Relaxed structures from a DFT study of one W atom on free-standing monolayer 1H-MoSe2 with two Se vacancies, one in each face and as close as they can be

They can include metastable forms and reference structures, such as a clean host or a free molecule. Learned potentials proposed many of the starting structures, and made any amorphous part.

A slab (Mo27Se52W), relaxed in r2SCAN+rVV10:
80
Lattice="14.8664 8.5831 0 -14.8664 8.5831 0 0 0 17" pbc="T T F"
Se -1.619 2.99 6.739
Se 1.755 14.276 6.754
Se 1.533 2.739 6.949
Se 4.899 2.829 6.927
Se -4.948 2.865 6.862
Se -9.901 5.721 6.887
Se -6.617 5.74 6.873
Se 0.007 5.745 6.885
Se 3.291 5.67 6.904
Se 6.624 5.708 6.913
Se -3.318 5.777 6.856
Se 4.984 8.547 6.886
Se -8.32 8.597 6.907
Se -4.981 8.622 6.886
Se -1.662 8.608 6.869
Se 1.667 8.571 6.871
Se 8.308 8.581 6.898
Se 11.66 8.6 6.9
Se 0.007 11.442 6.862
Se 3.342 11.409 6.856
Se 6.625 11.425 6.871
Se -6.617 11.461 6.912
Se -3.291 11.475 6.897
Se -4.911 14.327 6.924
Se -1.602 14.351 6.886
Se -11.742 8.556 6.962
Mo -1.616 1.189 8.491
Mo -6.6 3.821 8.524
Mo -3.303 3.862 8.492
Mo -8.264 6.676 8.545
Mo -4.967 6.704 8.528
Mo -1.659 6.707 8.526
Mo 1.655 6.679 8.544
Mo 0.01 9.536 8.523
Mo 3.326 9.518 8.528
Mo 6.637 9.524 8.542
Mo -3.306 9.561 8.541
Mo 9.968 9.564 8.54
Mo -1.609 12.416 8.54
Mo 1.689 12.375 8.494
Mo 4.976 12.378 8.527
Mo 0.168 15.158 8.498
Mo -0.064 3.846 8.55
Mo 3.234 3.768 8.57
Mo 6.586 3.803 8.57
Mo 4.957 6.649 8.555
Mo 8.293 6.682 8.568
Mo -9.993 9.503 8.574
Mo -6.637 9.548 8.556
Mo -4.939 12.416 8.568
Mo 3.283 15.193 8.552
Mo -3.239 15.275 8.579
Mo 1.452 0.862 8.697
W 14.444 8.356 10.007
Se 4.904 2.835 10.216
Se -4.938 2.897 10.171
Se -1.684 2.944 10.223
Se -6.604 5.728 10.189
Se 3.284 5.696 10.209
Se 6.615 5.719 10.217
Se -3.315 5.753 10.175
Se -0.014 5.762 10.199
Se -8.3 8.578 10.212
Se -4.966 8.601 10.196
Se -1.649 8.603 10.189
Se 1.663 8.587 10.189
Se 4.972 8.569 10.195
Se 8.309 8.605 10.205
Se 11.7 8.634 10.225
Se -6.612 11.449 10.218
Se 0.038 11.433 10.172
Se 3.324 11.422 10.177
Se 6.627 11.438 10.189
Se -3.27 11.463 10.207
Se 1.69 14.239 10.219
Se -4.917 14.323 10.226
Se 4.971 14.276 10.199
Se -1.551 14.357 10.236
Se 1.548 2.81 10.261
Se -11.678 8.525 10.261

A slab (Mo27Se52W), relaxed in r2SCAN+rVV10:
80
Lattice="14.8664 8.5831 0 -14.8664 8.5831 0 0 0 17" pbc="T T F"
Se -1.579 2.912 6.778
Se 1.576 2.91 6.78
Se -1.672 8.593 6.843
Se 1.669 8.592 6.843
Se -0.001 11.431 6.843
Se -1.646 14.309 6.817
Se 1.643 14.311 6.818
Se -6.634 5.719 6.873
Se -3.318 5.734 6.85
Se 3.315 5.733 6.85
Se 6.631 5.719 6.873
Se -0.001 5.764 6.854
Se -11.74 8.57 6.923
Se -8.336 8.581 6.886
Se -4.998 8.584 6.865
Se 4.996 8.584 6.865
Se 8.334 8.582 6.886
Se 11.739 8.57 6.924
Se -9.944 11.419 6.873
Se -6.626 11.436 6.874
Se -3.321 11.439 6.857
Se 3.318 11.44 6.857
Se 6.623 11.435 6.874
Se 9.941 11.418 6.873
Se -4.929 14.303 6.886
Se 4.926 14.303 6.886
Mo -1.49 1.109 8.545
Mo 1.489 1.105 8.546
Mo -6.592 3.805 8.526
Mo -3.275 3.825 8.497
Mo 3.272 3.824 8.498
Mo 6.59 3.806 8.526
Mo -0.002 3.863 8.515
Mo -8.295 6.671 8.539
Mo -4.974 6.677 8.518
Mo -1.665 6.698 8.505
Mo 1.663 6.698 8.505
Mo 4.971 6.676 8.518
Mo 8.293 6.672 8.539
Mo -10.004 9.524 8.54
Mo -6.653 9.53 8.531
Mo -3.325 9.534 8.512
Mo -0.001 9.527 8.5
Mo 3.322 9.535 8.512
Mo 6.651 9.529 8.53
Mo 10.003 9.524 8.54
Mo -4.961 12.389 8.532
Mo -1.648 12.378 8.504
Mo 1.646 12.378 8.505
Mo 4.958 12.389 8.531
Mo -3.241 15.197 8.549
Mo -0.003 15.15 8.542
Mo 3.24 15.199 8.549
W -0.002 17.095 10.026
Se -4.913 2.86 10.169
Se -1.622 2.916 10.213
Se 1.619 2.914 10.213
Se 4.911 2.86 10.169
Se -6.617 5.718 10.181
Se -3.309 5.731 10.163
Se 3.306 5.73 10.163
Se 6.615 5.718 10.181
Se -0.001 5.776 10.166
Se -11.761 8.571 10.207
Se -8.328 8.584 10.19
Se -4.981 8.581 10.174
Se -1.663 8.591 10.165
Se 1.661 8.591 10.165
Se 4.979 8.581 10.174
Se 8.326 8.585 10.19
Se 11.761 8.572 10.206
Se -6.627 11.436 10.186
Se -3.303 11.428 10.175
Se -0.001 11.412 10.159
Se 3.301 11.428 10.175
Se 6.625 11.436 10.185
Se -4.935 14.29 10.2
Se -1.626 14.254 10.222
Se 1.623 14.255 10.221
Se 4.932 14.289 10.2
